Relaxed structures: P4/nmm SnO(001) on Cmme Pb2OClF(010)

5 cells of SnO(001) on 2 of Pb2OClF(010), with [2-10] along [10-1]; the film is strained by −4.5% and −4.6% in the plane and +4.1% along its normal. The learned potential PET-MAD placed the film on the substrate, for up to three pairs of terminations. DFT then relaxed up to 6 Å on each side of the interface, with the rest of the substrate held and the rest of the film rigid, and the same atoms of each slab alone.

The strained slab of P4/nmm SnO(001) alone (50 O and 50 Sn atoms), relaxed in r2SCAN+rVV10:
100
Lattice="5.7265 5.7346 0 -5.7265 5.7346 0 0 0 35.84" pbc="T T F"
Sn 1.608 3.664 6.579
Sn -1.828 4.811 6.58
Sn -5.264 5.958 6.579
Sn 2.753 7.105 6.58
Sn -0.683 8.252 6.579
O 1.035 1.944 7.791
O -2.401 3.091 7.791
O -0.11 4.238 7.794
O -3.546 5.385 7.794
O 2.181 5.384 7.791
O -1.255 6.532 7.791
O 4.471 6.532 7.794
O 1.035 7.678 7.794
O -2.401 8.825 7.794
O -0.11 9.973 7.791
Sn -0.682 2.517 9.002
Sn 3.899 4.811 9.002
Sn 0.463 5.958 9.002
Sn -2.973 7.105 9.002
Sn 1.608 9.399 9.002
Sn 1.613 3.659 11.746
Sn -1.823 4.806 11.746
Sn -5.259 5.952 11.746
Sn 2.758 7.099 11.746
Sn -0.678 8.246 11.746
O 1.041 1.937 12.953
O -2.395 3.084 12.953
O -0.105 4.232 12.956
O -3.541 5.379 12.956
O 2.186 5.378 12.953
O -1.25 6.525 12.953
O 4.477 6.526 12.956
O 1.041 7.673 12.956
O -2.395 8.819 12.956
O -0.104 9.966 12.953
Sn -0.677 2.511 14.164
Sn 3.905 4.805 14.164
Sn 0.469 5.952 14.164
Sn -2.967 7.098 14.164
Sn 1.614 9.392 14.164
Sn 1.613 3.659 16.711
Sn -1.823 4.806 16.711
Sn -5.259 5.952 16.711
Sn 2.758 7.099 16.711
Sn -0.678 8.246 16.711
O 1.041 1.937 17.918
O -2.395 3.084 17.918
O -0.105 4.232 17.92
O -3.541 5.379 17.92
O 2.186 5.378 17.918
O -1.25 6.525 17.918
O 4.477 6.526 17.92
O 1.041 7.673 17.92
O -2.395 8.819 17.92
O -0.104 9.966 17.918
Sn -0.677 2.511 19.128
Sn 3.905 4.805 19.128
Sn 0.469 5.952 19.128
Sn -2.967 7.098 19.128
Sn 1.614 9.392 19.128
Sn 1.613 3.659 21.675
Sn -1.823 4.806 21.675
Sn -5.259 5.952 21.675
Sn 2.758 7.099 21.675
Sn -0.678 8.246 21.675
O 1.041 1.937 22.882
O -2.395 3.084 22.882
O -0.105 4.232 22.885
O -3.541 5.379 22.885
O 2.186 5.378 22.882
O -1.25 6.525 22.882
O 4.477 6.526 22.885
O 1.041 7.673 22.885
O -2.395 8.819 22.885
O -0.104 9.966 22.882
Sn -0.677 2.511 24.093
Sn 3.905 4.805 24.093
Sn 0.469 5.952 24.093
Sn -2.967 7.098 24.093
Sn 1.614 9.392 24.093
Sn 1.607 3.667 26.879
Sn -1.829 4.814 26.879
Sn -5.265 5.961 26.879
Sn 2.752 7.108 26.879
Sn -0.684 8.255 26.879
O 1.033 1.947 28.084
O -2.403 3.094 28.084
O -0.112 4.241 28.088
O -3.548 5.388 28.088
O 2.179 5.388 28.084
O -1.257 6.535 28.084
O 4.47 6.535 28.088
O 1.034 7.682 28.088
O -2.402 8.829 28.088
O -0.112 9.976 28.084
Sn -0.684 2.52 29.308
Sn 3.897 4.814 29.308
Sn 0.461 5.96 29.308
Sn -2.975 7.107 29.308
Sn 1.606 9.401 29.308
